Relaxed structures: F-43m GaN(100) on I4/mmm Rb2CaH4(001)

2 cells of GaN(100) on 1 of Rb2CaH4(001), with [001] along [010]; the film is strained by −0.8% and −0.8% in the plane and +1.0% along its normal. The learned potential PET-MAD placed the film on the substrate, for up to three pairs of terminations. DFT then relaxed up to 6 Å on each side of the interface, with the rest of the substrate held and the rest of the film rigid, and the same atoms of each slab alone.

The interface (3 Ca, 18 Ga, 12 H, 18 N and 6 Rb atoms), relaxed in r2SCAN+rVV10:
57
Lattice="4.459 0 0 0 4.459 0 0 0 53.76" pbc="T T F"
H 0 4.451 6.675
Rb 2.23 2.224 6.772
H 2.227 0.002 8.985
Ca 4.458 0.001 8.967
H 0.004 2.231 8.988
Rb 2.229 2.229 11.141
H 0 0 11.265
H 2.229 2.229 14.018
Rb 0 0 14.141
H 2.229 0 16.319
H 0 2.229 16.319
Ca 2.229 2.229 16.319
Rb 0 0 18.498
H 2.229 2.229 18.621
H 0 0 21.374
Rb 2.229 2.229 21.497
Ca 4.458 4.458 23.62
H 4.457 2.228 23.664
H 2.228 4.458 23.665
H 4.417 4.416 25.927
Rb 2.247 2.246 26.052
Ga 0.1 0.098 27.605
N 3.489 1.332 28.369
N 1.334 3.487 28.369
Ga 2.397 0.182 29.518
Ga 0.183 2.395 29.518
N 1.297 1.296 30.662
N 3.521 3.519 30.65
Ga 0.177 0.175 31.781
Ga 2.411 2.409 31.785
N 3.525 1.291 32.915
N 1.293 3.523 32.915
Ga 2.409 0.178 34.044
Ga 0.18 2.407 34.044
N 1.294 1.292 35.178
N 3.524 3.522 35.178
Ga 0.18 0.178 36.313
Ga 2.409 2.407 36.313
N 3.524 1.292 37.448
N 1.294 3.522 37.448
Ga 2.409 0.178 38.583
Ga 0.18 2.407 38.583
N 1.294 1.292 39.718
N 3.524 3.522 39.718
Ga 0.18 0.178 40.853
Ga 2.409 2.407 40.853
N 3.524 1.292 41.988
N 1.294 3.522 41.988
Ga 2.41 0.178 43.116
Ga 0.179 2.408 43.115
N 1.291 1.294 44.244
N 3.527 3.52 44.247
Ga 0.179 0.179 45.385
Ga 2.408 2.406 45.382
N 3.585 1.355 46.528
N 1.231 3.459 46.526
Ga 2.408 0.176 47.1

The strained slab of F-43m GaN(100) alone (18 Ga and 18 N atoms), relaxed in r2SCAN+rVV10:
36
Lattice="4.459 0 0 0 4.459 0 0 0 33.6" pbc="T T F"
Ga 0.177 0.174 7.127
N 3.456 1.354 7.718
N 1.357 3.453 7.717
Ga 2.406 0.174 8.861
Ga 0.177 2.404 8.861
N 1.295 1.293 10.005
N 3.517 3.514 10.004
Ga 0.176 0.175 11.131
Ga 2.405 2.404 11.134
N 3.521 1.288 12.263
N 1.289 3.52 12.263
Ga 2.404 0.175 13.393
Ga 0.174 2.405 13.393
N 1.289 1.29 14.527
N 3.518 3.519 14.527
Ga 0.174 0.175 15.662
Ga 2.404 2.405 15.662
N 3.518 1.29 16.797
N 1.289 3.519 16.797
Ga 2.404 0.175 17.932
Ga 0.174 2.405 17.932
N 1.289 1.29 19.067
N 3.518 3.519 19.067
Ga 0.174 0.175 20.202
Ga 2.404 2.405 20.202
N 3.518 1.29 21.337
N 1.289 3.519 21.337
Ga 2.404 0.175 22.465
Ga 0.174 2.405 22.464
N 1.285 1.292 23.593
N 3.522 3.517 23.596
Ga 0.173 0.177 24.734
Ga 2.402 2.403 24.731
N 3.579 1.352 25.877
N 1.225 3.456 25.875
Ga 2.403 0.173 26.449
